Relaxed structures from a DFT study of ZrCl4 adsorbed on α-cristobalite SiO2(101) with 4.9 single silanols per nm²

They can include metastable forms and reference structures, such as a clean host or a free molecule. Learned potentials proposed many of the starting structures, and made any amorphous part.

A slab (Cl4H16O64Si32Zr), relaxed in r2SCAN+rVV10 with the first 40 atoms held:
117
Lattice="12.8567 0 0 -2.0524 12.6918 0 0 0 29" pbc="T T F"
H 7.08 2.814 5
H 3.353 5.987 5
H -0.375 9.16 5
H 8.755 12.333 5
H 1.73 0.184 5.474
H 10.859 3.357 5.474
H 7.132 6.53 5.474
H 3.405 9.703 5.474
O 5.86 1.102 6.332
O 2.133 4.275 6.332
O 11.262 7.448 6.332
O 7.535 10.621 6.332
Si 6.589 2.542 6.355
Si 2.862 5.715 6.355
Si -0.866 8.888 6.355
Si 8.264 12.061 6.355
Si 2.254 0.294 6.843
O 9.267 0.518 6.773
Si 11.383 3.467 6.843
O 5.539 3.691 6.773
Si 7.656 6.64 6.843
O 1.812 6.864 6.773
Si 3.929 9.813 6.843
O 10.941 10.037 6.773
O 0 2.816 6.898
O 9.129 5.989 6.898
O 5.402 9.162 6.898
O 1.675 12.335 6.898
Si 5.232 0.017 7.345
O 2.383 1.84 7.29
Si 1.505 3.19 7.345
O 11.512 5.013 7.29
Si 10.634 6.363 7.345
O 7.785 8.186 7.29
Si 6.907 9.536 7.345
O 4.058 11.358 7.29
O 7.806 2.577 7.414
O 4.078 5.75 7.414
O 0.351 8.923 7.414
O 9.48 12.096 7.414
Si 9.107 1.718 7.854
O 10.408 2.674 7.865
Si 5.379 4.895 7.855
O 6.682 5.848 7.862
Si 1.649 8.066 7.853
O 2.953 9.02 7.864
Si 10.775 11.236 7.851
O -0.775 12.188 7.865
O 5.229 0.627 8.842
O 1.528 3.816 8.831
O 10.659 7.002 8.824
O 6.962 10.192 8.812
O 10.531 10.651 9.334
O 8.919 1.145 9.356
O 5.198 4.356 9.368
O 1.455 7.498 9.353
O 9.252 5.295 10.236
O 5.502 8.478 10.156
Si 6.283 9.895 10.232
Si 4.574 0.389 10.299
O 0.108 2.122 10.254
Si 0.872 3.551 10.279
Si 10.005 6.73 10.267
O 1.691 11.693 10.287
O -0.157 4.75 10.619
O 8.961 7.913 10.613
O 5.233 11.079 10.564
O 3.616 1.63 10.671
Si 9.411 1.328 10.891
Si 5.683 4.559 10.903
Si 1.934 7.692 10.888
Si 11.042 10.815 10.861
O -0.351 10.16 11.011
O 10.884 0.723 11.12
O 7.153 3.943 11.133
O 3.422 7.105 11.102
O 9.499 2.883 11.305
O 5.798 6.122 11.316
Si 4.962 7.498 11.338
O 2.036 9.252 11.301
O -1.664 12.373 11.261
O 5.766 0.349 11.399
Si 12.437 1.073 11.382
O 2.031 3.585 11.405
Si 8.705 4.285 11.388
O 11.172 6.764 11.386
O 7.419 9.914 11.377
Si 1.158 10.609 11.373
Si 5.05 12.208 11.7
O 8.366 0.501 11.823
Si 3.373 2.773 11.798
Si -0.375 5.889 11.753
O 0.909 6.872 11.832
Si 8.732 9.043 11.755
O 10.005 10.035 11.83
O 4.636 3.78 11.85
O 5.164 8.314 12.747
O 8.929 4.992 12.838
O 1.294 11.31 12.824
O -0.205 1.738 12.851
H 4.888 10.365 12.969
O 4.854 11.334 13.11
H 0.673 1.638 13.242
H 9.825 4.937 13.199
O -0.74 5.198 13.18
H 6.035 8.229 13.162
O 8.359 8.333 13.169
O 3.043 2.135 13.25
H 8.711 7.452 13.338
H -0.299 4.374 13.411
H 1.594 10.781 13.574
H 3.74 1.652 13.708
Cl 6.121 1.231 14.523
Cl 3.045 9.961 15.2
Zr 4.588 11.764 15.382
Cl 6.821 11.075 15.512
Cl 4.195 12.258 17.631

A slab (Cl4H16O64Si32Zr), relaxed in r2SCAN+rVV10 with the first 40 atoms held:
117
Lattice="12.8567 0 0 -2.0524 12.6918 0 0 0 29" pbc="T T F"
H 7.08 2.814 5
H 3.353 5.987 5
H -0.375 9.16 5
H 8.755 12.333 5
H 1.73 0.184 5.474
H 10.859 3.357 5.474
H 7.132 6.53 5.474
H 3.405 9.703 5.474
O 5.86 1.102 6.332
O 2.133 4.275 6.332
O 11.262 7.448 6.332
O 7.535 10.621 6.332
Si 6.589 2.542 6.355
Si 2.862 5.715 6.355
Si -0.866 8.888 6.355
Si 8.264 12.061 6.355
Si 2.254 0.294 6.843
O 9.267 0.518 6.773
Si 11.383 3.467 6.843
O 5.539 3.691 6.773
Si 7.656 6.64 6.843
O 1.812 6.864 6.773
Si 3.929 9.813 6.843
O 10.941 10.037 6.773
O 0 2.816 6.898
O 9.129 5.989 6.898
O 5.402 9.162 6.898
O 1.675 12.335 6.898
Si 5.232 0.017 7.345
O 2.383 1.84 7.29
Si 1.505 3.19 7.345
O 11.512 5.013 7.29
Si 10.634 6.363 7.345
O 7.785 8.186 7.29
Si 6.907 9.536 7.345
O 4.058 11.358 7.29
O 7.806 2.577 7.414
O 4.078 5.75 7.414
O 0.351 8.923 7.414
O 9.48 12.096 7.414
Si 10.779 11.238 7.849
Si 9.104 1.715 7.861
O 10.407 2.671 7.866
Si 5.378 4.893 7.856
O 6.682 5.846 7.863
Si 1.653 8.066 7.851
O 2.952 9.025 7.862
O -0.775 12.192 7.865
O 5.222 0.674 8.819
O 1.499 3.824 8.826
O 10.65 6.99 8.831
O 6.965 10.208 8.804
O 10.584 10.649 9.342
O 8.907 1.138 9.363
O 5.185 4.342 9.363
O 1.481 7.503 9.355
O 5.527 8.468 10.123
Si 6.285 9.896 10.222
O 1.68 11.734 10.229
Si 4.561 0.439 10.268
O 0.049 2.185 10.29
Si 0.839 3.602 10.28
O 9.253 5.292 10.275
Si 9.999 6.731 10.281
O -0.153 4.83 10.622
O 8.961 7.925 10.615
O 5.219 11.059 10.566
O 3.593 1.658 10.667
Si 9.376 1.302 10.91
Si 5.67 4.548 10.898
Si 1.964 7.74 10.885
Si 11.041 10.859 10.879
O 10.857 0.712 11.139
O 7.137 3.926 11.12
O 3.444 7.158 11.136
O -0.343 10.243 11.146
O 2.068 9.323 11.219
O -1.674 12.423 11.248
O 9.463 2.856 11.328
O 5.802 6.111 11.289
Si 5.002 7.506 11.328
Si 1.195 10.662 11.335
O 5.753 0.352 11.352
Si 12.399 1.111 11.403
O 2.015 3.634 11.383
Si 8.684 4.268 11.407
O 11.164 6.803 11.401
O 7.425 9.934 11.362
Si 8.734 9.064 11.746
Si 5.002 12.18 11.705
O 8.339 0.449 11.837
Si 3.337 2.802 11.798
Si -0.359 5.964 11.766
O 0.915 6.96 11.831
O 10.002 10.065 11.828
O 4.615 3.79 11.856
O 5.289 8.321 12.714
O 1.467 11.377 12.809
O -0.25 1.729 12.886
O 8.887 4.962 12.864
H 4.863 10.325 12.989
H 6.167 8.212 13.111
O 4.644 11.278 13.08
H 0.65 1.746 13.239
O 2.938 2.163 13.229
O -0.699 5.3 13.207
O 8.354 8.377 13.169
H 9.755 4.853 13.273
H 0.684 11.586 13.342
H 8.769 7.54 13.403
H -0.083 4.677 13.599
H 3.658 1.803 13.776
Cl 5.655 1.125 14.328
Cl 2.828 9.108 14.489
Zr 3.052 11.468 14.768
Cl 0.913 11.98 15.691
Cl 4.417 11.325 16.647

A slab (Cl4H16O64Si32Zr), relaxed in r2SCAN+rVV10 with the first 40 atoms held:
117
Lattice="12.8567 0 0 -2.0524 12.6918 0 0 0 29" pbc="T T F"
H 7.08 2.814 5
H 3.353 5.987 5
H -0.375 9.16 5
H 8.755 12.333 5
H 1.73 0.184 5.474
H 10.859 3.357 5.474
H 7.132 6.53 5.474
H 3.405 9.703 5.474
O 5.86 1.102 6.332
O 2.133 4.275 6.332
O 11.262 7.448 6.332
O 7.535 10.621 6.332
Si 6.589 2.542 6.355
Si 2.862 5.715 6.355
Si -0.866 8.888 6.355
Si 8.264 12.061 6.355
Si 2.254 0.294 6.843
O 9.267 0.518 6.773
Si 11.383 3.467 6.843
O 5.539 3.691 6.773
Si 7.656 6.64 6.843
O 1.812 6.864 6.773
Si 3.929 9.813 6.843
O 10.941 10.037 6.773
O 0 2.816 6.898
O 9.129 5.989 6.898
O 5.402 9.162 6.898
O 1.675 12.335 6.898
Si 5.232 0.017 7.345
O 2.383 1.84 7.29
Si 1.505 3.19 7.345
O 11.512 5.013 7.29
Si 10.634 6.363 7.345
O 7.785 8.186 7.29
Si 6.907 9.536 7.345
O 4.058 11.358 7.29
O 7.806 2.577 7.414
O 4.078 5.75 7.414
O 0.351 8.923 7.414
O 9.48 12.096 7.414
Si 9.105 1.721 7.849
Si 5.375 4.894 7.846
O 10.409 2.672 7.868
O 6.681 5.845 7.863
Si 1.652 8.064 7.852
O 2.951 9.025 7.862
Si 10.776 11.236 7.853
O -0.773 12.186 7.865
O 5.243 0.639 8.836
O 1.538 3.829 8.824
O 10.694 6.987 8.828
O 6.935 10.19 8.822
O 5.151 4.319 9.334
O 1.485 7.48 9.346
O 10.541 10.664 9.345
O 8.916 1.157 9.363
O 0.168 2.103 10.229
O 5.517 8.498 10.226
Si 4.606 0.401 10.297
Si 0.904 3.547 10.279
O 9.221 5.355 10.255
Si 10.06 6.738 10.287
Si 6.33 9.89 10.28
O 1.765 11.684 10.305
O -0.144 4.72 10.642
O 9.05 7.95 10.612
O 3.637 1.621 10.683
O 5.326 11.102 10.692
Si 5.702 4.515 10.842
Si 9.478 1.406 10.859
Si 1.978 7.67 10.878
Si 11.08 10.819 10.864
O 7.164 3.845 10.963
O -0.308 10.161 10.982
O 10.924 0.755 11.077
O 3.462 7.073 11.1
O 5.863 6.078 11.224
O 9.566 2.953 11.27
Si 8.667 4.298 11.343
O 2.079 9.235 11.274
O -1.63 12.374 11.277
O 5.819 0.381 11.375
Si 12.482 1.081 11.37
O 2.067 3.576 11.397
O 11.217 6.717 11.411
Si 5.008 7.441 11.358
O 7.493 9.901 11.388
Si 1.203 10.588 11.356
Si 5.111 12.299 11.726
Si 3.407 2.776 11.805
O 4.671 3.78 11.836
Si -0.314 5.858 11.793
O 0.942 6.879 11.822
Si 8.807 9.042 11.781
O 8.424 0.642 11.875
O 10.079 10.036 11.86
O -0.198 1.778 12.824
O 8.788 5.012 12.796
O 5.227 8.127 12.82
O 1.347 11.289 12.812
H 0.669 1.731 13.245
H 6.117 8.048 13.192
O 8.447 8.295 13.178
O 3.102 2.148 13.264
H -0.634 4.25 13.319
O -0.464 5.195 13.255
H 8.829 7.421 13.325
O 5.075 11.752 13.298
H 5.201 10.804 13.441
H 8.894 4.43 13.561
H 1.111 10.792 13.597
H 3.847 1.785 13.756
Cl 6.501 1.988 14.045
Cl 8.118 11.708 14.083
Zr 8.445 0.609 14.491
Cl 9.877 2.491 14.689
Cl 5.834 12.644 16.649
